Relaxed structures from a DFT study of Sn(NMe2)4 adsorbed on bare Co(0001)

They can include metastable forms and reference structures, such as a clean host or a free molecule. Learned potentials proposed many of the starting structures, and made any amorphous part.

A slab (C8Co112H24N4Sn, net moment 188.3 μB), relaxed in vdW-DF2 with the first 56 atoms held:
149
Lattice="13.4975 0 0 -6.7487 11.6892 0 0 0 31.065" pbc="T T F"
Co 3.856 0.556 5.177
Co 10.606 0.556 5.177
Co -0.483 1.392 5.177
Co 6.267 1.392 5.177
Co 1.928 2.226 5.177
Co 8.678 2.226 5.177
Co 4.339 3.062 5.177
Co 11.087 3.062 5.177
Co 0 3.897 5.177
Co 6.748 3.897 5.177
Co 2.411 4.731 5.177
Co 9.159 4.731 5.177
Co -1.928 5.566 5.177
Co 4.82 5.566 5.177
Co 0.482 6.402 5.177
Co 7.231 6.402 5.177
Co -3.856 7.236 5.177
Co 2.892 7.236 5.177
Co -1.447 8.071 5.177
Co 5.303 8.071 5.177
Co 0.964 8.906 5.177
Co 7.712 8.906 5.177
Co -3.375 9.741 5.177
Co 3.375 9.741 5.177
Co -0.964 10.576 5.177
Co 5.784 10.576 5.177
Co -5.303 11.411 5.177
Co 1.447 11.411 5.177
Co 5.303 0.279 7.249
Co 12.051 0.279 7.249
Co 0.964 1.113 7.249
Co 7.712 1.113 7.249
Co 3.375 1.948 7.249
Co 10.123 1.948 7.249
Co -0.964 2.783 7.249
Co 5.784 2.783 7.249
Co 1.447 3.618 7.249
Co 8.195 3.618 7.249
Co 3.856 4.453 7.249
Co 10.606 4.453 7.249
Co -0.483 5.288 7.249
Co 6.267 5.288 7.249
Co 1.928 6.123 7.249
Co 8.677 6.123 7.249
Co -2.411 6.957 7.249
Co 4.339 6.957 7.249
Co 0 7.793 7.249
Co 6.748 7.793 7.249
Co -4.339 8.628 7.249
Co 2.411 8.628 7.249
Co -1.928 9.462 7.249
Co 4.82 9.462 7.249
Co 0.483 10.298 7.249
Co 7.231 10.298 7.249
Co -3.856 11.133 7.249
Co 2.892 11.133 7.249
Co 6.276 1.397 9.345
Co 4.349 3.057 9.344
Co 9.169 4.736 9.349
Co -1.44 8.062 9.338
Co 5.309 8.074 9.339
Co -0.955 10.585 9.336
Co 5.783 10.582 9.338
Co 3.849 0.539 9.378
Co 10.607 0.564 9.359
Co -0.473 1.391 9.352
Co 1.939 2.229 9.356
Co 8.675 2.236 9.355
Co 11.097 3.061 9.361
Co 0.009 3.895 9.36
Co 6.76 3.928 9.409
Co 2.421 4.734 9.351
Co -1.922 5.563 9.355
Co 4.86 5.559 9.397
Co 0.491 6.397 9.357
Co 7.221 6.375 9.392
Co 2.899 7.234 9.351
Co -3.862 7.261 9.372
Co 0.972 8.906 9.356
Co 7.745 8.899 9.37
Co -3.385 9.745 9.428
Co 3.374 9.745 9.36
Co -5.269 11.41 9.381
Co 1.456 11.417 9.356
Co 5.314 0.285 11.335
Co 0.969 1.13 11.346
Co 7.721 1.114 11.348
Co 5.786 2.774 11.331
Co 3.843 4.438 11.337
Co 8.703 6.147 11.342
Co -2.393 6.954 11.337
Co 4.324 6.973 11.338
Co 0.027 7.775 11.347
Co 6.747 7.798 11.317
Co -1.836 9.449 11.304
Co 4.803 9.46 11.341
Co 0.511 10.303 11.344
Co 7.165 10.319 11.297
Co 12.044 0.296 11.352
Co 3.377 1.928 11.353
Co 10.132 1.947 11.361
Co -0.958 2.784 11.358
Co 1.452 3.617 11.358
Co 8.241 3.616 11.384
Co 10.62 4.458 11.356
Co -0.467 5.283 11.355
Co 1.942 6.118 11.359
Co 2.409 8.629 11.363
Co 2.902 11.139 11.364
Co -4.337 8.647 11.554
Co -3.857 11.121 11.561
Co 6.219 5.312 11.685
N -4.09 9.879 13.203
H -2.003 9.452 13.531
H 7.317 10.273 13.548
Sn 8.193 4.137 13.921
N 6.231 5.321 13.857
H -2.479 5.545 13.97
H 7.258 0.82 14.149
H 4.919 3.649 14.069
H 7.248 7.18 14.096
C -2.918 9.652 14.098
C -5.251 10.128 14.107
H 5.474 7.286 14.206
H 4.161 5.216 14.371
C 5.079 4.632 14.511
C 6.352 6.681 14.463
H 5.903 1.87 14.612
H -2.734 10.536 14.724
H -5.082 11.029 14.711
H -3.098 8.79 14.753
H 8.1 9.277 14.786
C 6.857 1.469 14.954
C -2.756 5.585 15.028
H 9.521 1.282 15.129
N 9.289 5.449 15.192
N 7.775 2.543 15.349
H -2.422 6.557 15.419
H 5.252 4.51 15.588
H -2.179 4.806 15.558
H 6.415 6.623 15.557
H 6.661 0.817 15.817
C 9.036 1.96 15.854
H 9.747 2.745 16.117
C 8.909 5.491 16.614
H 7.844 5.298 16.742
H 8.83 1.373 16.759
H 9.13 6.487 17.026
H 9.455 4.757 17.23
